Relaxed surfaces of Pb13Ca3Pd4 (Pm-3n)

Miller indices refer to the conventional cell with roughly a = 10.2 Å. A slab's termination, or an adsorbate's site, needn't be the most stable one. Unless it was free, the lattice is the bulk crystal's, which may come from another functional.

A (110) slab (12 Ca, 52 Pb and 16 Pd atoms), relaxed in RPBE with the first 43 atoms held:
80
Lattice="10.4754 0 0 0 14.8144 0 0 0 29.8344" pbc="T T F"
Pb 0 7.244 6.26
Pb 0 10.602 6.762
Pd 2.619 11.141 7.071
Pd 7.856 11.141 7.071
Pb 3.122 8.324 7.264
Pb 7.353 8.324 7.264
Pb 1.76 13.783 7.352
Pb 8.715 13.783 7.352
Pb 5.238 11.17 7.627
Ca 0 1.784 8.431
Pb 1.646 5.173 8.394
Pb 8.83 5.173 8.394
Ca 5.238 5.62 8.429
Pb 3.577 2.351 8.564
Pb 6.898 2.351 8.564
Pb 0 8.513 9.432
Pb 5.238 13.718 9.674
Pd 2.619 0 9.964
Pd 7.857 0 9.964
Pd 2.619 7.407 9.964
Pd 7.857 7.407 9.964
Ca 2.619 11.111 9.964
Ca 7.857 11.111 9.964
Pb 5.238 8.538 10.244
Pb 0 13.684 10.244
Pb 1.621 2.277 11.39
Pb 8.854 2.277 11.39
Pb 3.617 5.13 11.39
Pb 6.859 5.13 11.39
Ca 5.238 1.852 11.815
Ca 0 5.555 11.815
Pb 2.018 8.554 12.521
Pb 8.457 8.554 12.521
Pb 5.238 10.83 12.537
Pb 0 11.391 12.537
Pb 3.22 13.668 12.521
Pb 7.256 13.668 12.521
Pb 0 0 13.667
Pd 2.619 3.704 13.667
Pd 7.857 3.704 13.667
Pb 5.238 7.407 13.667
Pd 2.619 11.111 13.667
Pd 7.857 11.111 13.667
Pb 3.088 1.128 14.8
Pb 10.468 3.41 14.817
Pb 5.249 3.942 14.805
Pb 1.922 6.263 14.823
Pb 7.412 1.098 14.931
Pb 8.505 6.252 14.885
Ca 0.013 9.217 15.498
Ca 5.163 12.978 15.491
Pb 3.604 9.676 15.91
Pb 6.918 9.681 15.895
Pb 8.756 12.611 15.943
Pb 1.609 12.422 15.959
Pb 5.293 6.158 17.221
Pb 0.039 1.319 17.333
Ca 7.922 3.672 17.416
Ca 2.548 3.857 17.356
Pd 2.657 7.411 17.371
Pd 2.543 14.734 17.358
Pb 5.17 1.174 17.471
Pd 7.856 7.459 17.473
Pd 7.953 0.019 17.771
Pb 10.471 6.322 17.752
Ca 5.325 9.17 18.835
Pb 1.715 9.745 18.802
Pb 8.893 9.779 18.771
Pb 6.87 12.381 18.785
Pb 3.58 12.459 18.798
Ca 0.029 12.998 18.841
Pb 5.182 3.69 19.715
Pb 2.286 1.111 19.99
Pb 7.213 6.271 20.093
Pb 3.464 6.582 20.063
Pb 10.376 4.125 20.217
Pd 7.798 3.278 20.298
Pd 2.562 3.905 20.282
Pb 6.315 0.601 20.435
Pb 9.385 0.936 20.409
